Relaxed surfaces of BaMnO3 (R-3m)

Miller indices refer to the conventional cell with roughly a = 5.7 Å, c = 20.9 Å. A slab's termination, or an adsorbate's site, needn't be the most stable one. Unless it was free, the lattice is the bulk crystal's, which may come from another functional.

A (10-11) slab with OH added as an adsorbate (12 Ba, 1 H, 12 Mn and 37 O atoms, net moment 1 μB), relaxed in r2SCAN with the first 36 atoms held:
62
Lattice="5.6648 0 0 0 14.287 0 0 0 25.3512" pbc="T T F"
Ba 2.832 7.073 6.942
O 0 7.454 6.905
O 0 2.625 7.82
Ba 2.832 2.748 7.779
Ba 0 9.92 7.831
O 2.832 9.674 7.936
O 1.277 5.207 8.024
O 4.388 5.207 8.024
O 1.602 12.287 8.119
O 4.063 12.287 8.119
Mn 0 6.586 8.483
Mn 2.832 13.61 8.65
O 1.484 0.581 8.925
O 4.181 0.581 8.925
Mn 0 4.158 8.944
Mn 2.832 11.221 8.997
O 1.447 7.664 9.184
O 4.218 7.664 9.184
Mn 0 1.697 9.435
Mn 2.832 8.857 9.716
O 1.255 3.087 9.902
O 4.41 3.087 9.902
O 1.571 10.238 10.04
O 4.094 10.238 10.04
O 0 5.559 10.194
O 2.832 12.771 10.229
Ba 0 12.745 10.333
Ba 2.832 5.558 10.481
O 0 1.073 11.307
Ba 2.832 1.203 11.389
Ba 0 8.186 11.462
O 2.832 8.317 11.544
Ba 0 3.831 12.37
Ba 2.832 10.932 12.518
O 0 10.906 12.623
O 2.832 3.831 12.658
O 1.259 13.432 12.8
O 4.397 13.432 12.802
O 4.083 6.3 12.949
O 1.582 6.301 12.952
Mn 5.662 0.515 13.145
Mn 2.834 7.724 13.406
O 1.389 1.725 13.672
O 4.274 1.727 13.672
O 1.402 8.815 13.826
O 4.26 8.818 13.786
Mn 0.001 12.394 13.795
Mn 2.834 5.254 13.909
Mn 2.832 2.815 14.359
Mn 0.015 10.023 14.371
O 1.241 11.401 14.732
O 1.563 4.168 14.821
O 4.103 4.168 14.821
O 4.44 11.381 14.756
O 5.663 14.004 14.891
O 2.839 6.78 15.022
Ba 2.831 13.724 15.006
Ba 0.002 6.755 15.17
O 2.832 1.969 15.936
Ba 0 2.314 15.898
O 5.642 9.261 16.096
H 4.914 9.718 16.532

A (10-11) slab (12 Ba, 12 Mn and 36 O atoms), relaxed in r2SCAN with the first 36 atoms held:
60
Lattice="5.6648 0 0 0 14.287 0 0 0 25.3512" pbc="T T F"
Ba 2.832 7.073 6.942
O 0 7.454 6.905
O 0 2.625 7.82
Ba 2.832 2.748 7.779
Ba 0 9.92 7.831
O 2.832 9.674 7.936
O 1.277 5.207 8.024
O 4.388 5.207 8.024
O 1.602 12.287 8.119
O 4.063 12.287 8.119
Mn 0 6.586 8.483
Mn 2.832 13.61 8.65
O 1.484 0.581 8.925
O 4.181 0.581 8.925
Mn 0 4.158 8.944
Mn 2.832 11.221 8.997
O 1.447 7.664 9.184
O 4.218 7.664 9.184
Mn 0 1.697 9.435
Mn 2.832 8.857 9.716
O 1.255 3.087 9.902
O 4.41 3.087 9.902
O 1.571 10.238 10.04
O 4.094 10.238 10.04
O 0 5.559 10.194
O 2.832 12.771 10.229
Ba 0 12.745 10.333
Ba 2.832 5.558 10.481
O 0 1.073 11.307
Ba 2.832 1.203 11.389
Ba 0 8.186 11.462
O 2.832 8.317 11.544
Ba 0 3.831 12.37
Ba 2.832 10.932 12.518
O 0 10.906 12.623
O 2.832 3.831 12.658
O 1.26 13.437 12.81
O 4.402 13.437 12.812
O 1.578 6.301 12.947
O 4.087 6.301 12.947
Mn 5.664 0.532 13.133
Mn 2.833 7.694 13.415
O 1.384 1.724 13.667
O 4.28 1.725 13.667
Mn 2.833 5.232 13.906
O 1.347 8.806 13.924
O 4.317 8.807 13.924
Mn 5.664 12.455 13.855
Mn 0.001 10.066 14.202
Mn 2.832 2.805 14.368
O 1.232 11.388 14.731
O 4.436 11.387 14.734
O 1.556 4.183 14.827
O 4.108 4.182 14.828
O 5.664 13.999 14.915
O 2.833 6.764 15.03
Ba 2.832 13.756 15.021
Ba 0.001 6.642 15.071
O 2.832 1.934 15.945
Ba 5.664 2.316 15.908

A (10-11) slab (12 Ba, 12 Mn and 36 O atoms), relaxed in HSE06+D4 with the first 36 atoms held:
60
Lattice="5.6648 0 0 0 14.287 0 0 0 25.3512" pbc="T T F"
Ba 2.832 7.073 6.942
O 0 7.454 6.905
O 0 2.625 7.82
Ba 2.832 2.748 7.779
Ba 0 9.92 7.831
O 2.832 9.674 7.936
O 1.277 5.207 8.024
O 4.388 5.207 8.024
O 1.602 12.287 8.119
O 4.063 12.287 8.119
Mn 0 6.586 8.483
Mn 2.832 13.61 8.65
O 1.484 0.581 8.925
O 4.181 0.581 8.925
Mn 0 4.158 8.944
Mn 2.832 11.221 8.997
O 1.447 7.664 9.184
O 4.218 7.664 9.184
Mn 0 1.697 9.435
Mn 2.832 8.857 9.716
O 1.255 3.087 9.902
O 4.41 3.087 9.902
O 1.571 10.238 10.04
O 4.094 10.238 10.04
O 0 5.559 10.194
O 2.832 12.771 10.229
Ba 0 12.745 10.333
Ba 2.832 5.558 10.481
O 0 1.073 11.307
Ba 2.832 1.203 11.389
Ba 0 8.186 11.462
O 2.832 8.317 11.544
Ba 0 3.831 12.37
Ba 2.832 10.932 12.518
O 0 10.906 12.623
O 2.832 3.831 12.658
O 1.251 13.442 12.793
O 4.414 13.442 12.793
O 1.589 6.304 12.939
O 4.076 6.304 12.939
Mn 0 0.532 13.112
Mn 2.832 7.687 13.398
O 1.382 1.725 13.639
O 4.282 1.725 13.639
Mn 0 12.456 13.828
Mn 2.832 5.228 13.89
O 1.342 8.803 13.904
O 4.323 8.803 13.904
Mn 0 10.062 14.188
Mn 2.832 2.797 14.34
O 1.221 11.39 14.7
O 4.444 11.39 14.7
O 1.566 4.172 14.795
O 4.099 4.172 14.795
O 0 14.001 14.875
Ba 0 6.661 15.03
O 2.832 6.759 15.004
Ba 2.832 13.762 14.975
O 2.832 1.923 15.898
Ba 0 2.318 15.856
